Relaxed surfaces of Y4GaSe3 (Pm-3m)

Miller indices refer to the conventional cell with roughly a = 5.8 Å. A slab's termination, or an adsorbate's site, needn't be the most stable one. Unless it was free, the lattice is the bulk crystal's, which may come from another functional.

A (100) slab (2 Ga, 6 Se and 8 Y atoms), relaxed in RPBE with the first 8 atoms held:
16
Lattice="5.8613 0 0 0 5.8613 0 0 0 24.0919" pbc="T T F"
Se 0 0 6.312
Ga 2.931 2.931 6.321
Y 2.931 0 6.508
Y 0 2.931 6.508
Y 0 0 9.331
Se 2.931 0 9.331
Se 0 2.931 9.331
Y 2.931 2.931 9.331
Se 0 0 12.174
Ga 2.931 2.931 12.213
Y 2.931 0 12.295
Y 0 2.931 12.295
Y 0 0 14.94
Y 2.931 2.931 14.984
Se 2.931 0 15.42
Se 0 2.931 15.42

A (100) slab with N added as an adsorbate (2 Ga, 1 N, 6 Se and 8 Y atoms), relaxed in RPBE with the first 8 atoms held:
17
Lattice="5.8613 0 0 0 5.8613 0 0 0 24.0919" pbc="T T F"
Se 2.931 0 6.162
Se 0 2.931 6.162
Y 0 0 6.588
Y 2.931 2.931 6.572
Se 0 0 9.331
Y 2.931 0 9.331
Y 0 2.931 9.331
Ga 2.931 2.931 9.331
Y 2.94 2.921 12.242
Y 0.042 5.819 12.199
Se 0.004 2.896 12.282
Se 2.966 5.857 12.282
Se 0.126 5.735 15.041
Y 3.024 0.253 15.233
Y 5.608 2.838 15.233
Ga 2.699 3.162 15.538
N 3.947 1.915 16.249

A (100) slab (2 Ga, 6 Se and 8 Y atoms), relaxed in RPBE with the first 8 atoms held:
16
Lattice="5.8613 0 0 0 5.8613 0 0 0 24.0919" pbc="T T F"
Se 2.931 0 6.162
Se 0 2.931 6.162
Y 0 0 6.588
Y 2.931 2.931 6.572
Se 0 0 9.331
Y 2.931 0 9.331
Y 0 2.931 9.331
Ga 2.931 2.931 9.331
Se 2.93 0 12.211
Y 5.861 0.001 12.238
Se 0 2.931 12.211
Y 2.931 2.931 12.281
Y 2.93 0 15.037
Y 0 2.931 15.037
Ga 2.93 2.931 15.244
Se 0 0 15.258
